Relaxed structures from a DFT study of N2O adsorbed on Pt(111)

They can include metastable forms and reference structures, such as a clean host or a free molecule. Learned potentials proposed many of the starting structures, and made any amorphous part.

A slab (N2OPt76), relaxed in rev-vdW-DF2 with the first 38 atoms held:
79
Lattice="12.1874 0 0 -6.0937 10.5546 0 0 0 22.5" pbc="T T F"
Pt 0 0 6
Pt 4.811 0.555 6
Pt 9.622 1.111 6
Pt 2.245 1.667 6
Pt 7.056 2.222 6
Pt -0.321 2.777 6
Pt 4.49 3.333 6
Pt 9.301 3.889 6
Pt 1.924 4.444 6
Pt 6.735 5 6
Pt -0.641 5.555 6
Pt 4.169 6.111 6
Pt -3.207 6.666 6
Pt 1.604 7.222 6
Pt 6.414 7.777 6
Pt -0.962 8.333 6
Pt 3.849 8.888 6
Pt -3.528 9.444 6
Pt 1.283 9.999 6
Pt 3.207 0.37 8.283
Pt 8.018 0.926 8.283
Pt 0.641 1.481 8.283
Pt 5.452 2.037 8.283
Pt 10.263 2.592 8.283
Pt 2.886 3.148 8.283
Pt 7.697 3.703 8.283
Pt 0.321 4.259 8.283
Pt 5.132 4.814 8.283
Pt -2.245 5.37 8.283
Pt 2.566 5.925 8.283
Pt 7.377 6.481 8.283
Pt 0 7.036 8.283
Pt 4.811 7.592 8.283
Pt -2.566 8.147 8.283
Pt 2.245 8.703 8.283
Pt -5.132 9.258 8.283
Pt -0.321 9.814 8.283
Pt 4.49 10.369 8.283
Pt 1.598 0.178 10.543
Pt 6.409 0.733 10.539
Pt 11.221 1.289 10.536
Pt 3.843 1.847 10.536
Pt 8.655 2.4 10.541
Pt 1.281 2.958 10.537
Pt 6.091 3.51 10.535
Pt -1.285 4.069 10.54
Pt 8.339 5.178 10.534
Pt 0.96 5.734 10.541
Pt -1.609 6.849 10.534
Pt 0.639 8.513 10.536
Pt -1.934 9.62 10.536
Pt 2.884 10.176 10.528
Pt 3.536 4.638 10.568
Pt 5.773 6.297 10.58
Pt 3.209 7.389 10.562
Pt -4.193 7.952 10.572
Pt 5.459 9.057 10.566
Pt -0.007 0.021 12.831
Pt 4.809 0.549 12.834
Pt 9.617 1.112 12.833
Pt 2.24 1.663 12.834
Pt 7.053 2.208 12.836
Pt -0.33 2.781 12.834
Pt 4.488 3.305 12.829
Pt 9.302 3.88 12.835
Pt 1.898 4.426 12.834
Pt 6.75 4.964 12.81
Pt -0.647 5.551 12.835
Pt -3.193 6.654 12.826
Pt 1.573 7.229 12.83
Pt -0.97 8.334 12.833
Pt 3.819 8.915 12.809
Pt -3.518 9.451 12.834
Pt 1.271 10.001 12.834
Pt 4.127 6.08 12.894
Pt 6.428 7.788 12.937
O 4.318 6.244 15.03
N 6.159 7.607 14.983
N 5.286 6.96 15.471

A slab (N2OPt76), relaxed in rev-vdW-DF2 with the first 38 atoms held:
79
Lattice="12.1874 0 0 -6.0937 10.5546 0 0 0 22.5" pbc="T T F"
Pt 0 0 6
Pt 4.811 0.555 6
Pt 9.622 1.111 6
Pt 2.245 1.667 6
Pt 7.056 2.222 6
Pt -0.321 2.777 6
Pt 4.49 3.333 6
Pt 9.301 3.889 6
Pt 1.924 4.444 6
Pt 6.735 5 6
Pt -0.641 5.555 6
Pt 4.169 6.111 6
Pt -3.207 6.666 6
Pt 1.604 7.222 6
Pt 6.414 7.777 6
Pt -0.962 8.333 6
Pt 3.849 8.888 6
Pt -3.528 9.444 6
Pt 1.283 9.999 6
Pt 3.207 0.37 8.283
Pt 8.018 0.926 8.283
Pt 0.641 1.481 8.283
Pt 5.452 2.037 8.283
Pt 10.263 2.592 8.283
Pt 2.886 3.148 8.283
Pt 7.697 3.703 8.283
Pt 0.321 4.259 8.283
Pt 5.132 4.814 8.283
Pt -2.245 5.37 8.283
Pt 2.566 5.925 8.283
Pt 7.377 6.481 8.283
Pt 0 7.036 8.283
Pt 4.811 7.592 8.283
Pt -2.566 8.147 8.283
Pt 2.245 8.703 8.283
Pt -5.132 9.258 8.283
Pt -0.321 9.814 8.283
Pt 4.49 10.369 8.283
Pt 1.605 0.183 10.537
Pt 6.417 0.74 10.542
Pt 11.23 1.29 10.536
Pt 3.853 1.85 10.541
Pt 8.665 2.404 10.542
Pt 6.099 3.519 10.536
Pt -1.28 4.071 10.541
Pt 8.345 5.183 10.542
Pt 5.78 6.29 10.536
Pt -1.598 6.851 10.537
Pt 3.211 7.406 10.54
Pt -4.165 7.96 10.54
Pt 0.641 8.515 10.536
Pt 5.455 9.068 10.543
Pt -1.922 9.628 10.543
Pt 2.888 10.18 10.543
Pt 1.291 2.97 10.561
Pt 3.518 4.626 10.568
Pt 0.974 5.727 10.566
Pt 0.009 0.006 12.836
Pt 4.823 0.558 12.838
Pt 9.626 1.116 12.835
Pt 2.261 1.648 12.825
Pt 7.071 2.228 12.837
Pt -0.331 2.771 12.823
Pt 4.524 3.327 12.828
Pt 9.305 3.896 12.838
Pt 6.747 5.007 12.837
Pt -0.657 5.57 12.828
Pt 4.2 6.139 12.823
Pt -3.203 6.677 12.837
Pt 1.613 7.258 12.826
Pt 6.431 7.786 12.836
Pt -0.953 8.341 12.836
Pt 3.861 8.901 12.84
Pt -3.518 9.444 12.836
Pt 1.291 10.013 12.837
Pt 1.936 4.456 12.923
N 1.976 4.485 15.114
N 2.538 5.027 15.948
O 3.122 5.591 16.81

A slab (N2OPt76), relaxed in rev-vdW-DF2 with the first 38 atoms held:
79
Lattice="12.1874 0 0 -6.0937 10.5546 0 0 0 22.5" pbc="T T F"
Pt 0 0 6
Pt 4.811 0.555 6
Pt 9.622 1.111 6
Pt 2.245 1.667 6
Pt 7.056 2.222 6
Pt -0.321 2.777 6
Pt 4.49 3.333 6
Pt 9.301 3.889 6
Pt 1.924 4.444 6
Pt 6.735 5 6
Pt -0.641 5.555 6
Pt 4.169 6.111 6
Pt -3.207 6.666 6
Pt 1.604 7.222 6
Pt 6.414 7.777 6
Pt -0.962 8.333 6
Pt 3.849 8.888 6
Pt -3.528 9.444 6
Pt 1.283 9.999 6
Pt 3.207 0.37 8.283
Pt 8.018 0.926 8.283
Pt 0.641 1.481 8.283
Pt 5.452 2.037 8.283
Pt 10.263 2.592 8.283
Pt 2.886 3.148 8.283
Pt 7.697 3.703 8.283
Pt 0.321 4.259 8.283
Pt 5.132 4.814 8.283
Pt -2.245 5.37 8.283
Pt 2.566 5.925 8.283
Pt 7.377 6.481 8.283
Pt 0 7.036 8.283
Pt 4.811 7.592 8.283
Pt -2.566 8.147 8.283
Pt 2.245 8.703 8.283
Pt -5.132 9.258 8.283
Pt -0.321 9.814 8.283
Pt 4.49 10.369 8.283
Pt 1.604 0.183 10.543
Pt 6.414 0.736 10.542
Pt 11.225 1.292 10.537
Pt 3.85 1.85 10.541
Pt 8.663 2.399 10.536
Pt 1.285 2.959 10.541
Pt 6.098 3.514 10.542
Pt 3.531 4.628 10.536
Pt 8.341 5.18 10.541
Pt 5.779 6.292 10.542
Pt 3.212 7.401 10.537
Pt -4.165 7.96 10.537
Pt 0.643 8.515 10.541
Pt 5.456 9.069 10.54
Pt -1.926 9.626 10.536
Pt 2.888 10.178 10.543
Pt -1.275 4.081 10.565
Pt 0.953 5.736 10.564
Pt -1.593 6.837 10.565
Pt 4.816 0.566 12.837
Pt 9.628 1.114 12.837
Pt 2.255 1.666 12.838
Pt 7.058 2.224 12.836
Pt -0.307 2.754 12.827
Pt 4.502 3.335 12.836
Pt 9.285 3.877 12.824
Pt 1.953 4.435 12.826
Pt 6.736 5.004 12.839
Pt 4.179 6.114 12.836
Pt -3.226 6.677 12.828
Pt 1.628 7.244 12.823
Pt 6.416 7.784 12.837
Pt -0.956 8.363 12.826
Pt 3.862 8.895 12.836
Pt -3.522 9.448 12.836
Pt 1.292 10.008 12.838
Pt -6.087 10.552 12.837
Pt -0.637 5.559 12.922
N -0.672 5.501 15.121
N -1.162 4.875 15.942
O -1.673 4.224 16.789

A slab (N2OPt76), relaxed in rev-vdW-DF2 with the first 38 atoms held:
79
Lattice="12.1874 0 0 -6.0937 10.5546 0 0 0 22.5" pbc="T T F"
Pt 0 0 6
Pt 4.811 0.555 6
Pt 9.622 1.111 6
Pt 2.245 1.667 6
Pt 7.056 2.222 6
Pt -0.321 2.777 6
Pt 4.49 3.333 6
Pt 9.301 3.889 6
Pt 1.924 4.444 6
Pt 6.735 5 6
Pt -0.641 5.555 6
Pt 4.169 6.111 6
Pt -3.207 6.666 6
Pt 1.604 7.222 6
Pt 6.414 7.777 6
Pt -0.962 8.333 6
Pt 3.849 8.888 6
Pt -3.528 9.444 6
Pt 1.283 9.999 6
Pt 3.207 0.37 8.283
Pt 8.018 0.926 8.283
Pt 0.641 1.481 8.283
Pt 5.452 2.037 8.283
Pt 10.263 2.592 8.283
Pt 2.886 3.148 8.283
Pt 7.697 3.703 8.283
Pt 0.321 4.259 8.283
Pt 5.132 4.814 8.283
Pt -2.245 5.37 8.283
Pt 2.566 5.925 8.283
Pt 7.377 6.481 8.283
Pt 0 7.036 8.283
Pt 4.811 7.592 8.283
Pt -2.566 8.147 8.283
Pt 2.245 8.703 8.283
Pt -5.132 9.258 8.283
Pt -0.321 9.814 8.283
Pt 4.49 10.369 8.283
Pt 1.609 0.18 10.542
Pt 11.232 1.296 10.535
Pt 3.852 1.847 10.541
Pt 1.29 2.96 10.542
Pt -1.276 4.067 10.537
Pt 3.533 4.628 10.537
Pt 8.343 5.182 10.541
Pt 0.967 5.737 10.54
Pt 5.774 6.293 10.536
Pt -1.6 6.845 10.543
Pt 3.209 7.405 10.543
Pt -4.167 7.957 10.542
Pt 0.643 8.515 10.537
Pt 5.455 9.072 10.542
Pt -1.919 9.622 10.536
Pt 2.891 10.181 10.541
Pt 6.424 0.749 10.564
Pt 8.651 2.403 10.567
Pt 6.105 3.505 10.564
Pt 0.016 0.003 12.836
Pt 4.801 0.546 12.825
Pt 9.657 1.101 12.825
Pt 2.249 1.671 12.837
Pt -0.308 2.782 12.838
Pt 4.476 3.345 12.825
Pt 9.331 3.913 12.825
Pt 1.929 4.452 12.837
Pt 6.745 5.031 12.826
Pt -0.625 5.562 12.837
Pt 4.179 6.116 12.835
Pt -3.194 6.676 12.839
Pt 1.614 7.22 12.836
Pt 6.424 7.788 12.837
Pt -0.952 8.336 12.836
Pt 3.862 8.888 12.839
Pt -3.522 9.446 12.835
Pt 1.301 9.978 12.827
Pt 7.069 2.227 12.922
N 7.123 2.205 15.119
N 7.897 2.037 15.943
O 8.701 1.861 16.793

A slab (N2OPt76), relaxed in rev-vdW-DF2 with the first 38 atoms held:
79
Lattice="12.1874 0 0 -6.0937 10.5546 0 0 0 22.5" pbc="T T F"
Pt 0 0 6
Pt 4.811 0.555 6
Pt 9.622 1.111 6
Pt 2.245 1.667 6
Pt 7.056 2.222 6
Pt -0.321 2.777 6
Pt 4.49 3.333 6
Pt 9.301 3.889 6
Pt 1.924 4.444 6
Pt 6.735 5 6
Pt -0.641 5.555 6
Pt 4.169 6.111 6
Pt -3.207 6.666 6
Pt 1.604 7.222 6
Pt 6.414 7.777 6
Pt -0.962 8.333 6
Pt 3.849 8.888 6
Pt -3.528 9.444 6
Pt 1.283 9.999 6
Pt 3.207 0.37 8.283
Pt 8.018 0.926 8.283
Pt 0.641 1.481 8.283
Pt 5.452 2.037 8.283
Pt 10.263 2.592 8.283
Pt 2.886 3.148 8.283
Pt 7.697 3.703 8.283
Pt 0.321 4.259 8.283
Pt 5.132 4.814 8.283
Pt -2.245 5.37 8.283
Pt 2.566 5.925 8.283
Pt 7.377 6.481 8.283
Pt 0 7.036 8.283
Pt 4.811 7.592 8.283
Pt -2.566 8.147 8.283
Pt 2.245 8.703 8.283
Pt -5.132 9.258 8.283
Pt -0.321 9.814 8.283
Pt 4.49 10.369 8.283
Pt 1.605 0.182 10.538
Pt 11.23 1.297 10.524
Pt 3.85 1.853 10.531
Pt 1.288 2.968 10.534
Pt -1.279 4.074 10.537
Pt 3.541 4.626 10.534
Pt 8.341 5.179 10.541
Pt 0.967 5.753 10.536
Pt 5.778 6.279 10.536
Pt -1.595 6.853 10.537
Pt 3.212 7.405 10.541
Pt -4.17 7.955 10.539
Pt 5.451 9.069 10.536
Pt -1.925 9.62 10.532
Pt 6.419 0.737 10.556
Pt 8.65 2.404 10.566
Pt 6.123 3.479 10.606
Pt 0.657 8.55 10.589
Pt 2.878 10.183 10.563
Pt 4.76 0.554 12.793
Pt 9.69 1.125 12.796
Pt 2.238 1.681 12.829
Pt -0.3 2.792 12.831
Pt 4.473 3.351 12.832
Pt 9.324 3.906 12.828
Pt 1.927 4.457 12.831
Pt 6.742 5.025 12.839
Pt -0.628 5.566 12.833
Pt 4.177 6.118 12.833
Pt -3.203 6.667 12.834
Pt 1.613 7.223 12.84
Pt 6.424 7.781 12.833
Pt -0.977 8.325 12.837
Pt 3.87 8.885 12.832
Pt -3.537 9.444 12.831
Pt -6.079 10.553 12.831
Pt 7.05 2.218 12.979
Pt 1.274 9.986 12.952
N 7.197 1.5 14.837
N 7.33 0.256 14.887
O 1.339 10.047 15.842
